Relaxed point defects in Li4C3 (C2/m)

Each is one defect in a periodic cell, named by the atoms that it adds and removes. Nearby atoms may have rearranged, and its site needn't be the most stable one. Unless it was free, the lattice is the bulk crystal's, which may come from another functional.

One interstitial C atom (C37Li48, charge +4), loosely relaxed in r2SCAN:
85
Lattice="6.2051 -5.7013 -5.4791 -6.2051 -5.7013 5.4791 -6.9261 -5.7013 -5.4853" pbc="T T T"
C -0.949 -11.387 -9.946
Li 0.09 -9.205 -8.721
Li -1.178 -11.736 -7.718
Li -4.472 -9.483 -7.604
Li -4.355 -13.239 -7.498
C -3.176 -11.436 -6.791
C -3.273 -7.556 -6.76
C 3.346 -7.596 -6.755
Li -2.304 -9.522 -6.696
Li -5.573 -15.089 -6.385
C -0.174 -9.433 -6.386
Li -5.532 -7.491 -6.424
Li -5.56 -11.322 -6.342
Li 0.964 -7.647 -6.071
C -3.591 -11.393 -5.527
C -6.904 -9.421 -5.465
C -3.636 -7.593 -5.477
C 2.95 -7.586 -5.481
C -0.353 -5.772 -5.503
C -6.936 -13.213 -5.446
C -0.252 -9.636 -5.122
Li -4.845 -9.474 -4.945
Li 1.655 -5.658 -4.878
Li -1.684 -7.683 -4.807
Li -4.987 -13.232 -4.728
Li -1.736 -11.512 -4.6
C -3.998 -11.363 -4.252
Li -4.966 -5.681 -4.328
C -7.379 -13.265 -4.186
C -7.366 -9.442 -4.213
C -3.966 -7.638 -4.188
C 2.539 -7.576 -4.212
C -0.79 -5.814 -4.241
C -0.371 -9.93 -3.795
Li -2.904 -13.349 -3.464
Li -6.132 -11.268 -3.486
Li -6.021 -7.927 -3.356
Li -2.785 -5.803 -3.381
Li 3.511 -5.714 -3.37
Li 0.454 -3.855 -3.434
Li -9.204 -9.044 -3.261
Li 0.628 -7.213 -3.279
Li -3.251 -9.557 -3.22
C -0.147 -10.445 -2.636
Li -10.306 -11.313 -2.264
Li -4.233 -11.801 -2.227
Li -3.786 -3.779 -2.16
Li -7.419 -12.978 -2.137
Li -3.951 -7.46 -2.095
Li -7.33 -9.6 -2.007
Li -1.087 -8.612 -2.028
Li -0.8 -5.623 -2.044
C -6.093 -11.439 -1.274
C -9.478 -9.51 -1.255
C -6.086 -7.61 -1.302
C -2.933 -5.568 -1.333
Li -2.097 -11.247 -1.236
C -2.875 -9.256 -1.206
C 0.472 -7.459 -1.205
C 0.455 -3.69 -1.243
Li -5.087 -9.544 -1.124
Li -5.221 -5.691 -0.79
Li -8.505 -7.668 -0.735
Li -8.622 -11.381 -0.608
Li -1.968 -3.82 -0.626
Li -2.088 -7.369 -0.404
C -0.074 -11.255 -0.24
C -3.283 -5.701 -0.064
C -9.894 -9.488 0.018
C -6.543 -7.673 -0.048
C -3.258 -9.478 0.052
Li -4.483 -7.813 0.46
Li -1.236 -1.829 0.557
Li -1.319 -9.461 0.767
Li -7.948 -9.585 0.887
C -7.032 -7.738 1.191
C -3.654 -5.933 1.195
Li -1.456 -5.627 1.166
Li -4.362 -3.922 1.194
C -3.622 -9.61 1.316
C -10.305 -9.455 1.284
Li -5.541 -6.433 1.929
Li -2.598 -7.718 2.119
Li -7.119 -7.902 3.279
C -6.017 -5.519 3.873

One interstitial C atom (C37Li48, atomic moments summing to 0.9 μB), loosely relaxed in r2SCAN:
85
Lattice="6.2051 -5.7013 -5.4791 -6.2051 -5.7013 5.4791 -6.9261 -5.7013 -5.4853" pbc="T T T"
C -1.035 -11.395 -10.386
C -1.191 -11.388 -9.083
Li 0.023 -9.457 -8.719
Li -3.281 -11.377 -8.649
Li -4.406 -13.292 -7.557
Li -4.416 -9.48 -7.556
Li -1.107 -11.381 -7.15
C 0.21 -9.479 -6.657
C -3.244 -7.576 -6.747
C 3.33 -7.587 -6.736
C -3.297 -11.39 -6.612
Li -5.52 -15.239 -6.492
Li -5.532 -7.549 -6.461
Li 1.022 -7.56 -6.358
Li -5.614 -11.39 -6.331
Li -2.342 -9.467 -6.221
C -6.935 -13.328 -5.473
C -0.368 -9.485 -5.458
C -3.679 -7.569 -5.485
C 2.932 -7.573 -5.463
C -3.749 -11.39 -5.365
Li 1.65 -9.47 -4.785
Li -5.046 -13.318 -4.63
Li -5.06 -9.466 -4.609
Li -1.77 -7.573 -4.588
Li 1.537 -5.69 -4.564
Li -1.901 -11.394 -4.448
Li -5.132 -5.686 -4.432
C -0.954 -9.483 -4.264
C -7.363 -13.316 -4.21
C -7.366 -9.465 -4.213
C -4.112 -7.568 -4.224
C 2.516 -7.569 -4.195
C -0.805 -5.688 -4.238
C -4.164 -11.39 -4.109
Li -2.962 -13.316 -3.359
Li -6.184 -11.4 -3.355
Li -2.963 -9.475 -3.358
Li 0.388 -7.641 -3.372
Li -2.904 -5.686 -3.443
Li 0.386 -3.732 -3.381
Li -6.18 -7.613 -3.238
Li -0.78 -9.545 -2.201
Li -0.758 -5.679 -2.166
Li -7.347 -13.255 -2.085
Li -4.079 -11.397 -2.074
Li -7.348 -9.531 -2.092
Li -3.991 -7.609 -2.123
Li -3.994 -3.766 -2.122
C -2.789 -5.693 -1.405
C -6.154 -11.392 -1.276
C -9.447 -9.503 -1.268
C -2.867 -9.498 -1.254
C 0.419 -3.753 -1.254
C -5.992 -7.602 -1.176
C 0.426 -7.628 -1.25
Li -5.039 -5.688 -1.042
Li -1.982 -11.397 -0.897
Li -5.181 -9.524 -0.888
Li -1.867 -7.606 -0.914
Li -1.883 -3.773 -0.89
Li -8.549 -11.391 -0.804
Li -8.531 -7.612 -0.757
C -3.183 -5.691 -0.143
C -6.58 -11.391 -0.018
C -9.884 -9.51 -0.005
C -3.272 -9.511 0.017
C -6.568 -7.597 0.025
C -0.013 -3.754 0.009
Li -4.534 -7.613 0.674
Li -7.974 -9.506 0.882
Li -1.353 -5.692 0.887
Li -1.389 -9.514 0.969
Li -1.402 -1.862 1.004
C -3.619 -5.689 1.112
C -7.157 -7.6 1.216
C -10.312 -9.511 1.256
C -3.686 -9.515 1.285
Li -5.801 -5.702 1.649
Li -2.525 -7.633 2.097
Li -2.535 -3.761 2.097
Li -3.617 -5.704 3.15
Li -6.986 -7.55 3.282
C -5.678 -5.693 3.588
C -5.986 -5.692 4.853

One interstitial C atom (C37Li48, charge -2), loosely relaxed in r2SCAN:
85
Lattice="6.2051 -5.7013 -5.4791 -6.2051 -5.7013 5.4791 -6.9261 -5.7013 -5.4853" pbc="T T T"
C -1.048 -11.393 -10.379
C -1.148 -11.395 -9.031
Li 0.008 -9.572 -8.683
Li -3.183 -11.392 -8.582
Li -4.423 -13.333 -7.574
Li -4.419 -9.458 -7.567
Li -1.096 -11.403 -7.145
C -3.237 -7.587 -6.748
C 3.346 -7.57 -6.746
C -3.304 -11.386 -6.565
C 0.248 -9.457 -6.648
Li -5.573 -15.3 -6.504
Li -5.569 -7.492 -6.512
Li 1.049 -7.556 -6.35
Li -5.598 -11.397 -6.339
Li -2.328 -9.476 -6.256
C -0.369 -9.452 -5.47
C -3.688 -7.575 -5.489
C 2.949 -7.573 -5.474
C -3.767 -11.39 -5.324
Li 1.622 -9.479 -4.744
Li -5.08 -13.338 -4.573
Li -5.064 -9.447 -4.597
Li -1.802 -7.561 -4.593
Li 1.609 -5.689 -4.602
Li -1.915 -11.389 -4.411
Li -5.22 -5.695 -4.426
C -0.99 -9.455 -4.295
C -7.383 -13.306 -4.228
C -7.377 -9.475 -4.221
C -4.092 -7.571 -4.218
C 2.501 -7.587 -4.213
C -0.815 -5.69 -4.225
C -4.191 -11.394 -4.071
Li -2.951 -13.317 -3.352
Li 0.383 -7.623 -3.387
Li -2.942 -5.686 -3.447
Li 0.38 -3.772 -3.376
Li -6.185 -11.379 -3.325
Li -2.95 -9.468 -3.346
Li -6.193 -7.524 -3.214
Li -0.75 -9.554 -2.252
Li -0.769 -5.701 -2.157
Li -7.33 -13.301 -2.103
Li -7.33 -9.467 -2.093
Li -3.994 -7.627 -2.13
Li -3.997 -3.751 -2.128
Li -4.019 -11.394 -2.033
C -2.761 -5.689 -1.408
C -6.134 -11.388 -1.253
C -9.444 -9.493 -1.263
C -2.857 -9.513 -1.258
C 0.432 -7.615 -1.259
C 0.434 -3.775 -1.253
C -5.958 -7.627 -1.175
Li -5.03 -5.693 -1.095
Li -1.745 -11.391 -1.045
Li -8.554 -11.391 -0.864
Li -5.15 -9.521 -0.871
Li -1.884 -7.633 -0.879
Li -1.87 -3.746 -0.901
Li -8.555 -7.601 -0.759
C -3.184 -5.688 -0.153
C -6.576 -11.39 0.001
C -9.896 -9.507 -0.005
C -3.259 -9.506 0.013
C -6.579 -7.628 0
C -0.012 -7.616 -0.001
C -0.009 -3.767 0.006
Li -4.616 -7.595 0.775
Li -8.002 -9.52 0.875
Li -1.357 -5.688 0.866
Li -1.369 -9.593 1.029
Li -1.369 -1.788 1.034
C -3.64 -5.687 1.09
C -7.196 -7.622 1.177
C -10.304 -9.514 1.264
C -3.711 -9.491 1.271
Li -5.847 -5.667 1.67
Li -2.528 -7.635 2.091
Li -2.525 -3.751 2.097
Li -3.75 -5.692 3.106
Li -6.953 -7.515 3.217
C -5.783 -5.69 3.561
C -5.909 -5.701 4.901

One interstitial C atom (C37Li48, charge +1, atomic moments summing to 0.5 μB), loosely relaxed in r2SCAN:
85
Lattice="6.2051 -5.7013 -5.4791 -6.2051 -5.7013 5.4791 -6.9261 -5.7013 -5.4853" pbc="T T T"
C -1.071 -11.395 -10.382
C -1.201 -11.388 -9.106
Li 0.048 -9.383 -8.739
Li -4.403 -13.293 -7.561
Li -4.406 -9.487 -7.56
Li -1.117 -11.387 -7.148
C -3.253 -7.571 -6.753
C 0.166 -9.478 -6.683
C 3.35 -7.595 -6.727
C -3.296 -11.391 -6.622
Li -5.488 -15.189 -6.443
Li -5.608 -11.391 -6.35
Li -5.494 -7.598 -6.429
Li 1.002 -7.566 -6.371
Li -2.348 -9.462 -6.217
C -6.937 -13.329 -5.473
C -0.367 -9.494 -5.463
C -3.669 -7.572 -5.486
C 2.922 -7.573 -5.464
C -3.736 -11.392 -5.368
Li 1.642 -9.465 -4.775
Li -5.035 -13.291 -4.646
Li -5.041 -9.496 -4.634
Li -1.748 -7.578 -4.577
Li 1.543 -5.69 -4.605
Li -1.887 -11.393 -4.456
Li -5.108 -5.687 -4.397
C -7.365 -13.319 -4.21
C -7.368 -9.463 -4.214
C -0.906 -9.484 -4.247
C -4.115 -7.584 -4.23
C 2.518 -7.564 -4.194
C -0.799 -5.691 -4.231
C -4.138 -11.393 -4.106
Li -2.966 -13.303 -3.357
Li -6.179 -11.399 -3.353
Li -2.965 -9.483 -3.354
Li 0.407 -7.605 -3.374
Li -2.887 -5.687 -3.44
Li 0.41 -3.769 -3.38
Li -6.159 -7.695 -3.263
Li 3.596 -5.687 -3.181
Li -10.507 -11.396 -2.312
Li -0.796 -9.448 -2.188
Li -0.764 -5.681 -2.158
Li -7.366 -13.243 -2.087
Li -4.087 -11.395 -2.069
Li -7.365 -9.545 -2.092
Li -3.986 -7.596 -2.125
Li -3.984 -3.78 -2.122
C -2.813 -5.689 -1.398
C -6.155 -11.391 -1.273
C -9.456 -9.511 -1.273
C 0.423 -7.63 -1.25
C 0.42 -3.752 -1.254
C -2.85 -9.486 -1.245
C -6.037 -7.6 -1.207
Li -1.964 -11.395 -0.961
Li -5.056 -5.687 -1.027
Li -5.201 -9.515 -0.9
Li -1.887 -7.577 -0.883
Li -1.895 -3.799 -0.867
Li -8.542 -11.392 -0.789
Li -8.546 -7.619 -0.747
C -3.2 -5.69 -0.132
C -6.579 -11.391 -0.013
C -9.873 -9.509 -0.006
C -3.282 -9.509 0.017
C -6.57 -7.587 0.013
C -0.012 -3.753 0.009
Li -4.552 -7.617 0.689
Li -7.951 -9.505 0.895
Li -1.437 -9.465 0.935
Li -1.357 -5.692 0.9
Li -1.443 -1.91 0.951
C -3.629 -5.69 1.127
C -7.111 -7.601 1.228
C -10.316 -9.498 1.25
C -3.687 -9.517 1.286
Li -5.803 -5.696 1.654
Li -2.539 -7.62 2.096
Li -2.542 -3.766 2.096
Li -7.003 -7.64 3.288
C -5.694 -5.694 3.615
C -5.924 -5.687 4.869

One interstitial C atom (C37Li48, charge +3, atomic moments summing to 0.5 μB), loosely relaxed in r2SCAN:
85
Lattice="6.2051 -5.7013 -5.4791 -6.2051 -5.7013 5.4791 -6.9261 -5.7013 -5.4853" pbc="T T T"
C -0.956 -11.403 -9.936
Li 0.08 -9.251 -8.678
Li -1.152 -11.657 -7.717
Li -4.466 -9.535 -7.604
Li -4.362 -13.228 -7.5
C -3.182 -11.436 -6.79
C -3.263 -7.558 -6.75
Li -2.301 -9.528 -6.675
C 3.343 -7.578 -6.745
Li -5.619 -15.1 -6.511
Li -5.538 -7.503 -6.496
C -0.199 -9.39 -6.377
Li -5.583 -11.329 -6.292
Li 0.977 -7.651 -6.114
C -3.609 -11.395 -5.53
C -6.912 -9.439 -5.463
C -3.637 -7.593 -5.469
C 2.948 -7.581 -5.47
C -0.348 -5.748 -5.498
C -6.946 -13.205 -5.439
C -0.253 -9.644 -5.092
Li -4.876 -9.458 -4.925
Li -1.637 -7.692 -4.883
Li 1.683 -5.661 -4.902
Li -5.005 -13.269 -4.707
Li -1.742 -11.531 -4.653
Li -4.972 -5.66 -4.403
C -4.027 -11.366 -4.258
C -7.368 -13.276 -4.173
C -7.376 -9.451 -4.211
C -3.97 -7.638 -4.182
C 2.532 -7.584 -4.203
C -0.803 -5.8 -4.242
C -0.359 -10.128 -3.831
Li -6.13 -11.282 -3.462
Li -2.904 -13.334 -3.446
Li -6.059 -7.856 -3.372
Li -2.798 -5.824 -3.388
Li 3.557 -5.731 -3.388
Li 0.433 -3.865 -3.427
Li -9.24 -9.093 -3.277
Li 0.623 -7.185 -3.283
Li -3.247 -9.55 -3.242
C 0.017 -10.316 -2.564
Li -10.349 -11.336 -2.254
Li -4.192 -11.723 -2.201
Li -3.776 -3.777 -2.159
Li -7.378 -13.032 -2.107
Li -1.083 -8.627 -2.064
Li -3.973 -7.455 -2.089
Li -7.331 -9.586 -2.025
Li -0.814 -5.621 -2.04
C -6.083 -11.41 -1.267
C -9.504 -9.507 -1.263
C -6.096 -7.588 -1.293
C -2.933 -5.566 -1.33
Li -2.006 -11.243 -1.247
C -2.887 -9.278 -1.224
C 0.443 -7.434 -1.203
C 0.458 -3.719 -1.237
Li -5.1 -9.514 -1.112
Li -8.501 -7.67 -0.774
Li -5.237 -5.651 -0.778
Li -8.604 -11.369 -0.639
Li -1.97 -3.808 -0.628
Li -2.098 -7.386 -0.415
C 0.001 -11.261 -0.232
C -3.281 -5.704 -0.06
C -9.913 -9.485 0.014
C -3.253 -9.479 0.043
C -6.553 -7.671 -0.04
Li -4.503 -7.807 0.521
Li -1.235 -1.818 0.59
Li -1.291 -9.481 0.772
Li -7.984 -9.583 0.915
C -7.039 -7.752 1.198
C -3.642 -5.939 1.201
Li -1.451 -5.643 1.167
C -3.609 -9.61 1.312
C -10.275 -9.46 1.294
Li -4.426 -3.926 1.253
Li -5.605 -6.362 1.924
Li -2.58 -7.727 2.133
Li -7.082 -7.829 3.307
C -6.014 -5.623 3.867

One interstitial C atom (C73Li96, charge -1, atomic moments summing to 0.4 μB), loosely relaxed in r2SCAN:
169
Lattice="5.8446 -3.8009 -10.9613 3.6433 -11.4026 5.4838 -3.6433 -11.4026 -5.4838" pbc="T T T"
C 1.826 -15.218 -14.527
Li 2.958 -13.367 -14.153
Li 2.956 -17.068 -14.129
Li 1.807 -15.22 -12.625
C 3.005 -9.46 -12.22
C 3.066 -17.164 -12.064
C 3.051 -13.255 -12.08
Li 4.019 -15.203 -11.974
Li 3.949 -19.064 -11.808
Li 0.632 -13.269 -11.794
Li 3.915 -11.352 -11.781
Li 3.962 -7.532 -11.845
C 2.565 -9.48 -10.96
C 2.537 -13.28 -10.851
C 5.828 -7.567 -10.918
C 2.538 -17.129 -10.845
C 5.523 -3.807 -10.373
Li 4.482 -17.084 -10.167
Li 4.474 -13.313 -10.165
Li 4.475 -20.922 -10.1
Li 4.467 -9.469 -10.079
Li 1.157 -11.402 -10.002
Li 1.118 -15.198 -9.946
Li 4.473 -5.642 -9.949
C 5.432 -22.84 -9.742
C 5.395 -19.011 -9.7
C 5.41 -15.198 -9.698
C 5.384 -11.384 -9.719
C 2.126 -9.501 -9.701
C 5.41 -7.573 -9.655
C 2.041 -17.093 -9.612
C 2.061 -13.306 -9.608
Li 3.331 -22.818 -8.97
Li 6.611 -20.919 -8.858
Li 3.325 -18.948 -8.855
Li 6.56 -17.156 -8.882
Li 6.556 -13.253 -8.906
Li 6.604 -9.459 -8.851
Li 3.324 -15.177 -8.822
Li 0.007 -13.33 -8.778
Li 3.326 -11.431 -8.845
Li 3.325 -7.608 -8.839
Li -1.165 -11.355 -7.838
Li 2.204 -20.907 -7.674
Li 5.449 -22.818 -7.64
Li 5.466 -19.023 -7.596
Li 5.51 -15.195 -7.598
Li 5.468 -11.382 -7.607
Li 2.152 -9.537 -7.574
Li 2.157 -5.781 -7.58
Li 2.161 -17.058 -7.542
Li 2.14 -13.267 -7.519
Li 5.438 -7.601 -7.546
C 3.397 -22.8 -6.918
C 6.627 -17.078 -6.777
C 6.639 -13.321 -6.828
C 6.672 -9.549 -6.766
C 3.391 -19.011 -6.743
C 0.097 -17.111 -6.692
C 3.389 -15.204 -6.719
C 0.017 -13.307 -6.677
C 3.373 -11.404 -6.748
C 0.005 -9.494 -6.741
C 3.347 -7.619 -6.732
C 3.296 -3.801 -6.56
Li 7.759 -15.191 -6.55
Li -2.258 -13.213 -6.501
Li 4.322 -20.926 -6.392
Li 1.054 -19.009 -6.423
Li 4.348 -17.101 -6.408
Li 4.339 -13.303 -6.404
Li 7.611 -11.478 -6.373
Li 1.017 -15.186 -6.297
Li 0.884 -11.394 -6.253
Li 4.289 -9.505 -6.33
Li 0.97 -7.62 -6.298
Li 4.243 -5.728 -6.234
C 2.995 -22.8 -5.657
C 6.258 -13.314 -5.554
C 2.944 -18.997 -5.488
C 6.251 -17.094 -5.497
C 2.945 -15.203 -5.462
C 2.9 -11.404 -5.501
C -0.406 -9.512 -5.465
C 6.215 -9.523 -5.518
C 2.901 -7.609 -5.475
C -0.37 -17.083 -5.445
C -0.413 -13.292 -5.409
C 2.851 -3.806 -5.306
Li 1.605 -20.878 -4.734
Li 4.875 -18.986 -4.664
Li 4.961 -15.213 -4.709
Li 4.827 -11.42 -4.665
Li 1.555 -17.101 -4.63
Li -1.766 -15.128 -4.589
Li 1.506 -13.303 -4.558
Li 1.497 -9.505 -4.554
Li 1.524 -5.68 -4.572
Li 8.103 -13.394 -4.461
Li 4.792 -7.596 -4.541
C 2.55 -22.805 -4.402
Li -1.913 -11.415 -4.413
C 5.827 -13.3 -4.286
C 5.748 -9.495 -4.271
C 2.498 -18.987 -4.231
C -0.827 -17.057 -4.197
C 5.84 -17.113 -4.221
C 2.472 -15.203 -4.215
C 2.456 -11.403 -4.243
C -0.782 -9.529 -4.186
C 2.454 -7.595 -4.219
C -0.794 -13.285 -4.134
C 2.447 -3.806 -4.045
Li 3.687 -20.826 -3.382
Li 0.408 -19.008 -3.417
Li 3.693 -17.07 -3.388
Li 0.377 -15.225 -3.356
Li 3.705 -13.339 -3.444
Li 0.335 -11.411 -3.362
Li 3.684 -9.547 -3.42
Li 0.38 -7.583 -3.367
Li 3.641 -5.699 -3.289
Li 0.396 -3.789 -3.322
Li 7.01 -15.252 -3.124
Li 5.838 -13.277 -2.184
Li 2.52 -18.998 -2.124
Li -0.759 -17.149 -2.112
Li 2.519 -15.176 -2.117
Li -0.711 -13.354 -2.056
Li 2.522 -11.429 -2.141
Li -0.714 -9.449 -2.08
Li 2.52 -7.657 -2.108
Li -0.767 -5.687 -2.104
Li 2.513 -3.789 -1.992
C 3.784 -13.301 -1.355
C 0.435 -19.033 -1.308
C 3.719 -17.105 -1.262
C 0.436 -11.407 -1.262
C 3.805 -9.512 -1.35
C 0.45 -7.595 -1.263
C 0.46 -15.223 -1.244
C 0.413 -3.767 -1.221
Li 1.372 -20.965 -1.014
Li 4.688 -15.204 -0.959
Li 4.728 -11.408 -1.017
Li 1.377 -17.137 -0.883
Li 1.369 -5.684 -0.861
Li 1.371 -13.294 -0.798
Li 1.364 -9.521 -0.797
C 0.322 -22.799 -0.589
C 3.308 -13.326 -0.112
C 3.307 -9.477 -0.116
C 0.017 -19.04 -0.044
C 3.28 -17.126 -0.002
C 0.007 -15.219 0.009
C -0.002 -11.403 -0.001
C -0.006 -7.586 -0.01
Li 1.93 -15.254 0.819
Li 5.212 -13.337 0.834
Li 1.895 -7.543 0.846
Li 1.883 -19.074 0.882
Li 1.827 -11.404 1.008
C 2.794 -13.351 1.117
C 2.778 -9.443 1.102
C 2.839 -17.146 1.258
Li 4.038 -11.382 1.663
Li 2.888 -13.239 3.191
Li 2.889 -9.538 3.167
C 4.019 -11.388 3.565

Li in place of one C atom (C35Li49, charge -3), loosely relaxed in r2SCAN:
84
Lattice="6.2051 -5.7013 -5.4791 -6.2051 -5.7013 5.4791 -6.9261 -5.7013 -5.4853" pbc="T T T"
Li -0.804 -11.37 -8.89
Li 0.168 -9.131 -8.716
Li -4.486 -13.28 -7.443
Li -4.53 -9.467 -7.44
Li -2.09 -9.776 -6.746
C -3.12 -7.741 -6.731
C -3.558 -11.383 -6.642
C 0.15 -9.379 -6.648
C 3.409 -7.612 -6.564
Li -5.697 -11.394 -6.397
Li 1.113 -7.571 -6.374
Li -5.894 -7.55 -5.775
Li -5.89 -15.292 -5.734
C -3.687 -7.669 -5.508
C -6.93 -13.286 -5.372
C -6.954 -9.532 -5.394
C -0.38 -9.45 -5.421
C -0.461 -5.705 -5.445
C -3.796 -11.381 -5.337
C 2.913 -7.603 -5.323
C -6.891 -5.701 -5.32
Li -4.839 -13.217 -4.752
Li -4.896 -5.716 -4.757
Li 1.543 -9.495 -4.728
Li -1.779 -7.681 -4.723
Li -4.952 -9.605 -4.593
Li -1.862 -11.401 -4.508
Li 1.401 -5.721 -4.533
C -0.811 -9.503 -4.158
C -4.103 -7.692 -4.235
C -0.956 -5.699 -4.208
C -7.387 -13.252 -4.116
C -7.333 -9.526 -4.113
C 2.371 -7.605 -4.099
C -4.023 -11.401 -4.014
Li -2.962 -5.746 -3.355
Li -9.267 -13.725 -3.298
Li -6.117 -11.45 -3.288
Li -9.206 -9.029 -3.29
Li 0.329 -7.649 -3.29
Li 0.318 -3.756 -3.316
Li -2.874 -13.28 -3.207
Li -2.855 -9.493 -3.247
Li -6.045 -7.898 -3.215
Li 3.389 -5.682 -3.216
Li -0.725 -9.499 -2.06
Li -0.892 -5.655 -2.117
Li -4.066 -3.929 -2.101
Li -7.322 -13.207 -1.965
Li -3.97 -11.355 -1.983
Li -7.283 -9.59 -1.976
Li -4.045 -7.554 -2.047
C -9.325 -9.327 -1.269
Li -8.267 -7.298 -1.268
C -6.083 -11.411 -1.167
C 0.387 -7.654 -1.16
C -2.937 -5.701 -1.196
C 0.308 -3.786 -1.198
C -2.783 -9.463 -1.105
C -6.052 -7.73 -1.145
Li -5.438 -5.71 -0.99
Li -8.749 -11.379 -0.882
Li -1.772 -11.396 -0.927
Li -5.14 -9.537 -0.791
Li -1.937 -3.835 -0.762
Li -1.9 -7.539 -0.747
C -9.893 -9.44 -0.051
C -3.291 -9.495 0.131
C -6.59 -7.655 0.077
C -3.404 -5.694 0.066
Li -1.242 -9.604 0.689
Li -1.23 -1.764 0.69
Li -8.021 -9.417 0.805
Li -4.679 -7.591 0.827
C -10.31 -9.437 1.224
C -3.853 -9.514 1.347
C -7.04 -7.596 1.332
C -3.856 -5.688 1.326
Li -1.59 -5.677 1.326
Li -5.986 -5.71 2.149
Li -4.097 -4.454 3.174
Li -3.983 -6.672 3.269
Li -6.924 -7.611 3.417
C -5.757 -5.701 4.277

Li in place of one C atom (C35Li49, charge -1), loosely relaxed in r2SCAN:
84
Lattice="6.2051 -5.7013 -5.4791 -6.2051 -5.7013 5.4791 -6.9261 -5.7013 -5.4853" pbc="T T T"
Li 0.218 -9.146 -8.542
Li -0.8 -11.531 -8.317
Li -4.384 -13.255 -7.594
Li -4.463 -9.349 -7.536
C -3.085 -7.638 -6.772
C -3.383 -11.369 -6.75
Li -2.081 -9.643 -6.69
C 3.373 -7.666 -6.718
C 0.145 -9.435 -6.592
Li -5.571 -11.371 -6.525
Li 1.047 -7.583 -6.31
Li -5.874 -7.461 -5.969
C -3.68 -11.401 -5.455
C -3.627 -7.629 -5.548
C 2.938 -7.631 -5.461
C -0.392 -5.694 -5.475
C -6.918 -9.512 -5.403
C -0.352 -9.494 -5.354
Li -6.178 -15.304 -5.129
C -7.042 -5.882 -4.962
Li -4.79 -9.56 -4.935
Li -4.954 -13.207 -4.795
Li -1.742 -7.706 -4.682
Li -4.988 -5.732 -4.722
Li 1.55 -5.703 -4.716
Li -1.758 -11.392 -4.555
Li 1.566 -9.539 -4.622
C -7.375 -13.446 -4.32
C -4.044 -7.673 -4.279
C -4.006 -11.41 -4.156
C -7.401 -9.585 -4.158
C 2.468 -7.608 -4.207
C -0.909 -5.725 -4.246
C -0.761 -9.556 -4.089
Li -6.043 -7.921 -3.446
Li 0.409 -7.609 -3.406
Li -2.934 -5.722 -3.387
Li -2.957 -13.295 -3.348
Li -6.03 -11.225 -3.335
Li -2.917 -9.513 -3.306
Li 3.423 -5.658 -3.302
Li 0.344 -3.903 -3.34
Li -7.328 -13.122 -2.099
Li -10.482 -11.684 -2.087
Li -7.39 -9.546 -2.054
Li -4.038 -7.553 -2.134
Li -0.87 -5.861 -2.119
Li -3.954 -11.4 -2.041
Li -0.864 -9.424 -1.974
Li -3.964 -3.867 -2.025
Li 1.528 -9.638 -1.705
C -6.191 -7.583 -1.336
C 0.501 -7.599 -1.326
C -6.079 -11.365 -1.225
C -9.425 -9.456 -1.241
C -2.917 -9.497 -1.195
C -2.889 -5.733 -1.229
C 0.429 -3.747 -1.182
Li -8.433 -7.477 -1.02
Li -5.209 -9.441 -0.864
Li -1.789 -11.473 -0.823
Li -5.314 -5.713 -0.811
Li -1.895 -3.872 -0.753
Li -8.553 -11.389 -0.721
Li -2.067 -7.636 -0.619
C -6.577 -7.601 -0.056
C 0.001 -7.642 -0.089
C -9.972 -9.489 -0.008
C -3.314 -5.735 0.043
C -3.339 -9.52 0.066
Li -8.03 -9.446 0.801
Li -1.419 -9.739 0.861
Li -1.345 -1.885 0.866
Li -1.379 -5.779 0.989
Li -4.748 -7.592 1.056
C -6.989 -7.614 1.219
C -10.358 -9.456 1.273
C -3.789 -9.515 1.328
C -3.701 -5.75 1.32
Li -2.464 -7.777 2.091
Li -2.516 -3.805 2.142
Li -5.978 -5.709 2.365
Li -7.032 -7.75 3.348
C -5.914 -5.503 4.654
